Relaxed surfaces of Mn5FeCo6 (Cmmm)

Miller indices refer to the conventional cell with roughly a = 4.0 Å, b = 12.1 Å, c = 5.7 Å. A slab's termination, or an adsorbate's site, needn't be the most stable one. Unless it was free, the lattice is the bulk crystal's, which may come from another functional.

A (151) slab (36 Co, 6 Fe and 30 Mn atoms, net moment 174.8 μB), relaxed in r2SCAN with the first 26 atoms held:
72
Lattice="6.9579 0 0 -1.1552 10.1768 0 0 0 25.7668" pbc="T T F"
Mn 1.161 0.134 10.858
Co 4.655 3.297 11.024
Mn 1.163 6.48 11.185
Co 4.637 9.66 11.35
Mn 2.321 2.644 11.504
Co 5.808 5.804 11.658
Mn 2.324 8.984 11.823
Co -0.013 1.991 11.983
Mn 3.482 5.154 12.15
Co 0.01 8.331 12.327
Fe 4.64 1.322 12.475
Co 1.156 4.49 12.624
Mn 4.642 7.667 12.8
Co 2.334 0.653 12.967
Mn 5.8 3.836 13.127
Co 2.316 7.016 13.292
Mn 0 0 13.446
Co 3.487 3.161 13.6
Mn 0.003 6.34 13.765
Co 3.468 9.524 13.926
Mn 1.161 2.51 14.092
Co 4.647 5.687 14.269
Fe 1.163 8.855 14.417
Co 5.792 1.846 14.566
Mn 2.321 5.023 14.742
Co 5.816 8.186 14.909
Mn 0.134 1.68 7.216
Co 2.855 8.581 7.178
Co 3.944 4.99 7.48
Mn 0.123 7.909 7.468
Co 4.826 0.731 7.743
Mn 1.256 4.142 7.841
Co 4.646 7.25 8.062
Mn 2.339 0.256 8.206
Co 5.802 3.556 8.333
Co 5.675 9.714 8.535
Fe 2.348 6.605 8.627
Mn 3.518 2.757 8.846
Co -0.015 5.928 8.957
Co 1.172 2.146 9.352
Mn 3.463 9.144 9.358
Co 1.17 8.429 9.647
Mn 4.666 5.27 9.651
Mn 5.814 1.467 9.839
Co 2.313 4.636 9.99
Mn 5.815 7.801 10.194
Co 3.478 0.814 10.372
Fe 0.011 3.964 10.499
Co 3.475 7.122 10.678
Mn 3.489 1.191 15.085
Co 0.009 4.373 15.25
Mn 3.478 7.534 15.41
Co 1.171 0.518 15.561
Mn 4.652 3.697 15.697
Co 1.138 6.877 15.905
Mn 4.638 10.043 16.074
Co 2.349 3.063 16.249
Fe 5.802 6.207 16.278
Co 2.296 9.367 16.541
Mn 0.01 2.389 16.69
Co 3.56 5.557 16.961
Mn -0.018 8.728 17.042
Co 4.669 1.796 17.294
Mn 1.15 4.894 17.4
Co 4.674 7.948 17.563
Mn 2.313 1.064 17.682
Co 5.661 4.327 17.808
Mn 2.249 7.379 18.047
Co 6.833 0.38 18.169
Fe 3.457 3.557 18.229
Co -0.485 6.619 18.435
Mn 3.386 9.876 18.629
